Relaxed surfaces of La3SiO2N3 (Fmm2)

Miller indices refer to the conventional cell with roughly a = 9.7 Å, b = 11.2 Å, c = 9.6 Å. A slab's termination, or an adsorbate's site, needn't be the most stable one. Unless it was free, the lattice is the bulk crystal's, which may come from another functional.

A (111) slab (24 La, 24 N, 16 O and 8 Si atoms), relaxed in r2SCAN with the first 30 atoms held:
72
Lattice="7.3322 0 0 -1.1067 12.1097 0 0 0 27.2529" pbc="T T F"
La -0.001 0.161 11.714
La 3.112 6.216 11.714
N 6.044 2.221 11.897
N 1.825 8.276 11.897
La 3.729 0.763 12.071
La -0.49 6.818 12.071
Si 5.222 3.722 12.162
Si 1.002 9.777 12.162
N 3.515 3.567 12.37
N -0.705 9.622 12.37
La 1.103 3.43 12.553
La 4.215 9.485 12.553
N 6.044 4.402 13.527
N 1.825 10.457 13.527
O 1.555 5.747 13.626
O 4.668 11.801 13.626
N 1.268 0.907 13.655
N 4.38 6.962 13.655
La 6.286 1.932 14.558
La 2.066 7.987 14.558
O 3.767 1.754 14.796
O -0.452 7.809 14.796
Si 2.07 1.573 15.039
La 3.729 4.649 14.974
Si 5.183 7.628 15.039
La -0.49 10.703 14.974
N 1.268 3.088 15.285
N 4.38 9.143 15.285
La -0.001 5.161 15.451
La 3.112 11.216 15.451
O 4.632 3.867 8.196
N 0.094 4.75 8.343
N 2.935 10.788 8.255
La 5.402 5.936 8.48
La 2.261 0.088 8.648
O 6.691 -0.001 8.819
O 2.579 6.217 8.976
Si 3.967 11.786 9.239
La 6.425 2.733 9.306
Si 0.935 5.899 9.296
N 0.077 7.46 9.342
N 4.152 1.161 9.52
La 2.443 8.772 9.476
La 2.928 3.523 9.603
La 6.129 9.462 9.72
O 1.384 1.789 10.219
O 4.597 7.894 10.322
O 0.97 10.717 10.645
N 4.183 10.94 10.732
O 5.257 4.755 10.767
N 1.046 5.178 10.875
O 6.335 0.028 16.174
N 2.057 0.405 16.309
O 2.054 6.439 16.296
O 5.792 3.465 16.506
N 5.285 6.69 16.493
O 1.567 9.372 16.569
N 3.16 4.255 17.54
La 0.072 7.973 17.554
La 3.825 8.772 17.739
Si 5.222 11.584 17.839
La 4.559 1.814 17.867
La 0.983 2.76 17.927
Si 2.174 5.682 17.865
N 6.179 10.088 17.855
N 3.499 11.294 17.999
N 0.468 5.412 18.123
La 5.053 5.337 18.377
La 0.926 11.569 18.458
N 6.921 0.894 18.587
N 3.112 6.8 18.779
O 2.667 1.565 19.036

A (110) slab (18 La, 18 N, 12 O and 6 Si atoms), relaxed in r2SCAN:
54
Lattice="7.3801 0 0 0 9.5548 0 0 0 26.6408" pbc="T T F"
N 6.693 7.134 7.973
Si 0.836 7.729 8.226
O 4.843 0.53 8.305
La 4.54 7.91 8.309
N 2.119 6.729 8.586
O 1.227 9.28 8.609
La 6.752 1.254 9.57
La 3.069 1.429 9.637
N 1.255 3.011 9.624
La 3.139 4.752 9.642
N 5.371 3.354 9.75
La 6.904 5.329 9.757
N 4.57 6.508 10.528
O 4.369 9.102 10.903
La 2.08 7.872 11.031
N 7.038 7.861 11.163
Si 5.333 7.79 11.44
Si 5.251 3.146 11.468
O 1.602 5.466 11.482
O 1.804 0.699 11.629
N 3.574 3.162 11.812
N 6.137 1.79 12.094
La 1.199 3.086 12.053
O 6.072 4.441 12.256
N 5.219 7.699 13.176
La 0 0.037 13.32
La 3.69 0.74 13.32
La 3.69 5.515 13.32
La 0 6.275 13.32
N 2.161 7.699 13.465
O 1.308 4.441 14.385
N 1.243 1.79 14.547
La 6.181 3.086 14.588
N 3.806 3.162 14.829
O 5.576 0.699 15.012
Si 2.129 3.146 15.173
O 5.778 5.466 15.159
Si 2.047 7.79 15.2
N 0.342 7.861 15.478
La 5.3 7.872 15.61
O 3.011 9.102 15.738
N 2.81 6.508 16.113
N 2.009 3.354 16.891
La 0.476 5.329 16.884
La 4.311 1.429 17.004
N 6.125 3.011 17.017
La 4.241 4.752 16.999
La 0.628 1.254 17.071
O 6.153 9.28 18.032
N 5.261 6.729 18.055
O 2.537 0.53 18.336
La 2.84 7.91 18.332
Si 6.544 7.729 18.415
N 0.687 7.134 18.667

A (111) slab (12 La, 12 N, 8 O and 4 Si atoms), relaxed in r2SCAN with the first 15 atoms held:
36
Lattice="6.8081 0 0 -3.3524 6.521 0 0 0 27.107" pbc="T T F"
La -1.033 5.292 11.596
O 0.277 3.134 11.835
La 4.528 1.777 12.012
Si 1.214 1.707 12.077
N 0.233 0.301 12.323
La 2.425 4.746 12.489
N 2.132 2.181 13.46
O 4.649 4.139 13.481
O 0.277 6.062 13.626
La -0.039 3.479 14.559
N 5.525 1.392 14.742
La 1.072 0 14.916
Si 1.214 6.495 15.007
N 2.132 5.048 15.215
La 3.357 2.965 15.398
O 3.245 3.123 8.207
La 3.367 0.635 8.668
N -1.14 4.849 8.879
Si 4.583 3.508 9.182
N 5.448 1.976 9.386
La 1.074 3.45 9.374
La 3.417 6.49 9.66
O 1.203 5.791 10.405
N 2.041 1.316 10.546
N 3.776 4.001 10.659
N -1.521 4.347 16.171
N 3.491 0.423 16.272
O 1.059 2.253 16.44
La 5.84 1.878 17.659
Si -2.161 4.576 17.781
La 1.412 4.911 17.814
O -2.792 6.138 17.834
N 3.412 3.377 17.975
La 2.537 1.097 18.352
N -0.71 4.202 18.621
O 4.586 0.432 18.938

A (001) slab (18 La, 18 N, 12 O and 6 Si atoms), relaxed in r2SCAN with the first 21 atoms held:
54
Lattice="7.3801 0 0 -1.0042 7.3114 0 0 0 29.9722" pbc="T T F"
La 0 0 12.209
O 4.482 2.528 12.597
O 1.894 4.784 12.597
N 5.216 0.081 13.917
Si 5.303 1.811 13.933
N 7.005 2.133 13.917
La 2.051 2.352 13.903
La 4.325 4.959 13.903
N -0.63 5.178 13.917
Si 1.073 5.5 13.933
N 1.16 7.23 13.917
N 4.455 2.551 15.242
N 1.921 4.76 15.242
La 0 0 15.508
La 3.69 0 16.193
La -0.502 3.656 16.193
O 1.546 1.773 16.292
O 4.83 5.538 16.292
La 3.188 3.656 16.987
O 6.086 1.128 17.375
O 0.29 6.183 17.375
O 0.162 6.294 8.017
La 1.27 1.333 8.987
La 5.228 5.872 8.987
Si 1.077 5.497 9.165
N 1.02 3.773 9.318
N 2.777 5.787 9.318
N 3.569 1.487 9.531
Si 5.168 1.929 9.471
N 5.389 3.573 9.531
N 6.373 0.878 9.927
N 0.276 6.195 10.596
La 3.141 3.697 10.695
La -0.38 3.766 11.423
La 2.593 7.175 11.423
O 1.52 1.897 11.573
O 4.703 5.547 11.573
La 1.169 1.331 18.622
La 5.216 5.972 18.622
N 3.559 1.507 18.688
Si 5.248 1.859 18.707
N 5.367 3.581 18.688
N 1.02 3.751 18.749
Si 1.105 5.472 18.667
N 2.799 5.791 18.749
N 0.183 6.276 19.934
N 6.046 1.163 20.116
La 3.27 3.584 20.617
La -0.304 3.888 20.781
La 2.483 7.084 20.781
O 1.739 1.563 21.151
O 5.064 5.376 21.151
O 1.811 4.857 21.634
La 7.299 0.071 21.668

A (011) slab (18 La, 18 N, 12 O and 6 Si atoms), relaxed in r2SCAN with the first 22 atoms held:
54
Lattice="7.3322 0 0 0 9.7009 0 0 0 26.5179" pbc="T T F"
O 1.555 2.498 11.444
Si 5.183 4.85 11.45
O 1.555 7.203 11.444
Si 5.222 0 11.483
N 3.515 0 11.742
La 1.103 0 11.971
N 6.044 1.362 12.169
N 6.044 8.339 12.169
La 3.729 2.425 13.181
N 5.184 4.85 13.176
La 3.729 7.276 13.181
La 7.331 3.121 13.256
La 7.331 6.58 13.256
O 2.152 4.85 13.384
N 1.268 1.362 14.364
N 1.268 8.339 14.364
La 6.286 0 14.473
O 3.767 0 14.771
Si 2.07 0 15.074
O 5.775 2.352 15.068
Si 2.109 4.85 15.107
O 5.775 7.349 15.068
N 6.486 4.136 8.097
Si 0.731 4.685 8.205
O 4.751 7.105 8.168
La 4.333 4.913 8.288
N 1.889 3.521 8.622
N 1.256 6.225 8.657
La 2.838 7.934 9.45
N 1.216 0.16 9.565
La 3.071 1.652 9.612
La 6.506 7.457 9.63
La 6.909 2.168 9.702
O 5.353 0.099 9.791
N 4.381 3.487 10.699
N 4.335 6.193 10.745
La 2.074 4.865 10.872
O 6.869 4.855 11.172
N 0.414 4.787 15.379
La 5.308 4.878 15.543
N 3.013 6.192 15.754
N 2.913 3.491 15.913
La 0.598 2.254 16.639
N 2.028 0.141 16.799
La 0.828 7.486 16.83
O 5.997 0.074 16.879
La 4.272 1.692 16.864
La 4.39 7.922 17
N 6.024 6.269 17.907
N 5.452 3.503 17.97
La 3.055 4.912 18.168
Si 6.535 4.733 18.291
O 2.598 7 18.358
O 0.748 4.271 18.523

A (113) slab (24 La, 24 N, 16 O and 8 Si atoms), relaxed in r2SCAN with the first 28 atoms held:
72
Lattice="7.3801 0 0 -2.1837 11.9625 0 0 0 28.1468" pbc="T T F"
N 4.567 2.715 11.792
La 2.141 2.921 11.867
La 5.196 8.144 12.295
La 4.192 0.124 12.399
O 3.554 10.148 12.41
La -0.132 5.311 12.908
N 4.822 5.506 13.008
La -1.682 11.813 13.027
N -0.263 2.569 13.174
Si 3.12 5.796 13.151
O 0.715 10.306 13.66
O 2.646 1.436 13.826
N 3.032 7.388 13.828
N -0.019 7.536 13.893
N 2.271 4.594 14.056
La 4.694 3.202 14.487
O 5.486 0.412 14.561
Si -0.107 9.116 14.598
N 5.571 9.418 14.712
La 3.145 9.624 14.787
La 1.004 2.885 15.215
O -0.638 4.888 15.33
La 5.196 6.827 15.318
La 3.055 0.052 15.828
N 0.63 0.247 15.928
La 1.506 6.553 15.947
Si 6.308 0.536 16.071
N 0.742 9.272 16.093
O 4.115 8.774 8.026
N 3.586 6.007 8.632
O -0.897 10.868 8.817
Si 3.223 7.674 8.881
La -0.868 8.404 8.912
N 1.458 7.727 9.024
La 1.45 5.327 9.204
La 4.001 1.438 9.478
O 2.84 3.363 9.605
La 4.092 10.555 9.851
N 1.687 11.007 10.043
Si -0.05 11.078 10.232
La 4.746 5.116 10.42
N 3.805 8.093 10.484
O -0.415 3.659 10.734
O -0.69 6.634 10.724
N 6.251 0.797 11.01
N 2.057 0.644 11.086
N -0.777 9.764 11.129
La 1.587 8.437 11.517
Si 6.276 2.396 11.637
O 2.307 5.661 11.643
N 6.204 2.143 16.704
N 3.18 2.425 16.781
O 3.8 5.234 16.77
O 3.792 8.21 17.044
N 3.308 11.39 17.129
La -1.745 9.823 17.225
O -0.71 6.873 17.265
N 1.247 4.225 17.537
Si 2.942 3.963 17.559
La 6.242 4.407 17.672
La 1.013 1.567 18.226
La 1.661 9.609 18.285
O 0.657 11.953 18.41
La 4.648 1.575 18.559
La 4.021 6.658 18.879
N 1.668 7.076 18.901
Si -0.117 7.265 18.858
N -0.568 8.902 19.014
N 3.571 4.022 19.148
O -0.294 2.787 19.57
N -0.826 5.944 19.693
La 1.096 4.735 20.056

A (101) slab (18 La, 18 N, 12 O and 6 Si atoms), relaxed in r2SCAN with the first 18 atoms held:
54
Lattice="6.8081 0 0 0 11.1244 0 0 0 26.8346" pbc="T T F"
La 5.674 0 12.2
La 3.254 5.562 12.207
O 3.526 1.717 12.484
N 5.422 3.878 12.469
N 5.422 7.247 12.469
O 3.526 9.408 12.484
La 0.969 2.781 13.344
La 0.969 8.343 13.344
O 1.09 0 13.363
Si 4.463 2.807 13.435
Si 4.463 8.318 13.435
O 0.986 5.562 13.465
N 5.381 1.681 14.368
N 3.482 3.878 14.379
N 3.482 7.247 14.379
N 5.381 9.444 14.368
La 3.21 0 14.627
La 5.568 5.562 14.557
La 3.231 0 8.157
N 2.263 1.794 9.201
N 2.263 9.33 9.201
O 6.634 3.489 9.389
O 6.634 7.635 9.389
O 4.459 0 9.972
Si 1.079 2.69 10.126
Si 1.079 8.434 10.126
La 4.384 3.057 10.179
O 4.498 5.562 10.162
La 4.384 8.068 10.179
La 0.004 5.562 10.838
La 2.152 0 11.142
N 1.931 3.849 11.132
N 1.931 7.275 11.132
N 0.318 1.621 11.275
N 0.318 9.503 11.275
La 6.64 0 15.51
La 2.062 5.562 15.571
O 0.201 3.743 15.95
O 0.201 7.381 15.95
N 2.044 1.551 16.091
N 2.044 9.574 16.091
La 4.398 2.888 16.493
La 4.398 8.236 16.493
O 4.445 5.562 16.885
Si 1.099 2.75 16.975
Si 1.099 8.374 16.975
O 4.38 0 17.142
N 2.282 3.766 17.739
N 2.282 7.359 17.739
La 2.163 0 17.905
N 0.033 1.696 17.905
N 0.033 9.428 17.905
La 3.181 5.562 18.746
La 5.771 0 18.928
